Relaxed crystal structures

Sn4S5 (I4/m), relaxed in r2SCAN+rVV10:
{"group": "I4/m", "cell": {"a": 8.82, "c": 5.563}, "sites": [["Sn", "8h", 0.0942, 0.2928, 0], ["S", "2a", 0, 0, 0], ["S", "8h", 0.191, 0.5992, 0]]}

Ag4Sn3Se8 (R-3m), relaxed in r2SCAN+rVV10:
{"group": "R-3m", "cell": {"a": 7.9, "c": 20.408}, "sites": [["Ag", "3a", 0, 0, 0], ["Ag", "3b", 0, 0, 0.5], ["Ag", "6c", 0, 0, 0.3665], ["Sn", "9d", 0.5, 0, 0.5], ["Se", "6c", 0, 0, 0.2424], ["Se", "18h", 0.1559, 0.8441, 0.0886]]}
